Relaxed surfaces of NiAlPd3Si3 (R3)

Miller indices refer to the conventional cell with roughly a = 6.8 Å, c = 8.3 Å. A slab's termination, or an adsorbate's site, needn't be the most stable one. Unless it was free, the lattice is the bulk crystal's, which may come from another functional.

A (10-11) slab (3 Al, 3 Ni, 9 Pd and 9 Si atoms), relaxed in r2SCAN with the first 8 atoms held:
24
Lattice="4.7499 0 0 0.007 4.7499 0 0 0 27.1356" pbc="T T F"
Pd 4.043 1.689 11.89
Si 3.131 4.059 11.966
Ni 0.798 3.957 12.765
Si 1.594 1.623 12.866
Al 4.075 0.675 14.236
Pd 3.069 3.08 14.266
Pd 1.673 0.704 15.246
Si 0.7 3.155 15.181
Pd 4.133 1.681 7.246
Si 3.243 4.044 7.233
Si 1.721 1.485 7.852
Ni 0.769 4.004 8.149
Al 4.047 0.69 9.483
Pd 3.011 3.075 9.562
Si 0.682 3.146 10.369
Pd 1.658 0.722 10.533
Pd 4.055 1.653 16.654
Si 3.148 4.055 16.74
Ni 0.781 3.95 17.434
Si 1.585 1.627 17.637
Pd 3.09 3.082 18.966
Al 4.072 0.695 19.19
Pd 1.658 0.68 19.843
Si 0.742 3.107 19.848

A (10-11) slab (3 Al, 3 Ni, 9 Pd and 9 Si atoms), relaxed in r2SCAN with the first 8 atoms held:
24
Lattice="4.7499 0 0 0.007 4.7499 0 0 0 27.1605" pbc="T T F"
Al 4.068 0.682 11.89
Pd 3.062 3.087 11.92
Si 0.693 3.162 12.836
Pd 1.666 0.711 12.9
Pd 4.043 1.689 14.294
Si 3.131 4.059 14.37
Ni 0.798 3.957 15.17
Si 1.594 1.623 15.271
Al 4.019 0.602 7.13
Pd 3.041 3.005 7.301
Si 0.662 2.969 7.506
Pd 1.671 0.583 8.222
Pd 4.131 1.674 9.573
Si 3.227 4.002 9.588
Si 1.643 1.593 10.459
Ni 0.756 3.951 10.556
Pd 3.092 3.103 16.616
Al 4.104 0.69 16.727
Pd 1.719 0.724 17.58
Si 0.718 3.123 17.582
Pd 4.011 1.701 19.118
Si 3.035 4.093 19.464
Ni 0.724 4.04 19.653
Si 1.568 1.686 19.951

A (11-23) slab (5 Al, 5 Ni, 15 Pd and 15 Si atoms), relaxed in r2SCAN with the first 8 atoms held:
40
Lattice="4.7499 0 0 -0.007 10.6274 0 0 0 23.4343" pbc="T T F"
Si 1.626 3.138 11.416
Pd 0.707 8.381 11.386
Al 0.681 0.305 11.531
Pd 1.688 5.633 11.571
Ni 3.959 3.898 11.683
Si 3.156 9.283 11.765
Pd 3.084 1.195 12.01
Si 4.057 6.418 12.048
Al 0.603 2.407 7.222
Si 1.554 5.285 7.236
Si 2.98 0.846 7.255
Pd 0.486 10.44 7.326
Pd 1.572 7.708 7.357
Si 3.911 8.434 7.581
Pd 2.984 3.344 7.748
Ni 3.978 6.106 7.711
Si 1.661 9.532 9.172
Pd 0.609 4.06 9.343
Pd 1.665 1.371 9.468
Al 0.692 6.687 9.462
Si 3.063 5.052 9.563
Ni 3.903 10.306 9.724
Si 3.988 2.073 9.782
Pd 3.083 7.637 9.935
Pd 0.7 1.982 13.41
Pd 1.66 9.801 13.623
Al 0.626 4.547 13.702
Si 1.496 7.384 13.676
Si 3.132 2.957 13.807
Ni 3.963 8.165 13.778
Pd 2.981 5.507 14.115
Si 4.111 10.612 14.182
Ni 3.958 1.77 15.696
Pd 1.661 3.298 15.744
Pd 0.509 6.219 15.666
Si 1.345 0.89 15.911
Si 3.024 7.329 16.005
Al 0.621 8.794 16.005
Si 4.041 4.061 16.071
Pd 2.976 9.773 16.081

A (11-20) slab (4 Al, 4 Ni, 12 Pd and 12 Si atoms), relaxed in r2SCAN with the first 10 atoms held:
32
Lattice="4.7499 0 0 -0.0139 6.7125 0 0 0 27.2757" pbc="T T F"
Pd 0.707 3.378 11.79
Pd 3.084 1.701 12.083
Al 0.681 0.966 12.776
Ni 3.952 5.601 12.776
Si 1.619 5.107 13.413
Si 4.057 3.387 13.862
Si 3.163 0.667 14.415
Pd 1.688 2.686 14.456
Pd 0.714 0.022 15.151
Pd 3.077 5.057 15.444
Si 4.138 2.989 7.285
Pd 1.763 2.607 7.78
Si 3.169 0.615 7.852
Pd 0.721 0.088 8.543
Pd 3.161 5.016 8.683
Al 0.76 4.347 9.237
Ni 3.992 2.306 9.618
Si 1.653 1.748 10.055
Si 4.07 0.025 10.502
Si 3.171 4.015 11.016
Pd 1.719 6.005 11.102
Ni 4.019 2.197 15.999
Al 0.632 4.324 16.262
Si 1.505 1.807 16.786
Si 4.012 0.01 17.171
Pd 1.715 6.033 17.76
Pd 2.99 1.749 18.656
Pd 0.585 3.465 18.674
Si 2.921 4.024 19.156
Ni 4.067 5.895 19.291
Al 0.661 1.134 19.489
Si 1.418 5.509 20.223

A (3-1-21) slab (5 Al, 5 Ni, 15 Pd and 15 Si atoms), relaxed in r2SCAN with the first 8 atoms held:
40
Lattice="4.7499 0 0 -0.0209 10.6149 0 0 0 23.4608" pbc="T T F"
Ni 3.959 1.065 11.399
Si 3.149 6.481 11.391
Pd 3.077 3.952 11.632
Si 4.043 9.236 11.728
Si 1.626 0.395 11.847
Pd 0.7 5.636 11.885
Al 0.674 3.035 12.057
Pd 1.674 8.383 12.07
Si 3.147 4.22 7.381
Si 4.234 7.194 7.445
Al 0.811 0.866 7.516
Pd 3.188 1.801 7.49
Si 1.62 8.883 7.464
Ni 4.058 9.529 7.482
Pd 0.747 3.491 7.755
Pd 1.863 6.266 7.79
Si 3.094 0.034 9.159
Ni 4.042 5.324 9.387
Si 4.072 2.87 9.62
Pd 3.099 8.155 9.573
Si 1.687 4.654 9.682
Pd 0.687 9.892 9.835
Al 0.734 7.295 9.856
Pd 1.726 1.97 9.987
Ni 3.992 7.518 13.394
Si 3.147 2.19 13.539
Pd 3.067 10.309 13.695
Pd 0.697 1.399 13.937
Si 4.069 5.017 13.864
Si 1.526 6.798 13.977
Pd 1.73 4.131 14.156
Al 0.636 9.463 14.337
Ni 4.034 3.241 15.457
Pd 3.045 6.187 15.708
Si 3.142 8.649 15.867
Si 4.091 0.948 16.124
Pd 0.679 7.757 16.102
Pd 1.773 0.04 16.235
Si 1.52 2.55 16.157
Al 0.659 5.178 16.329
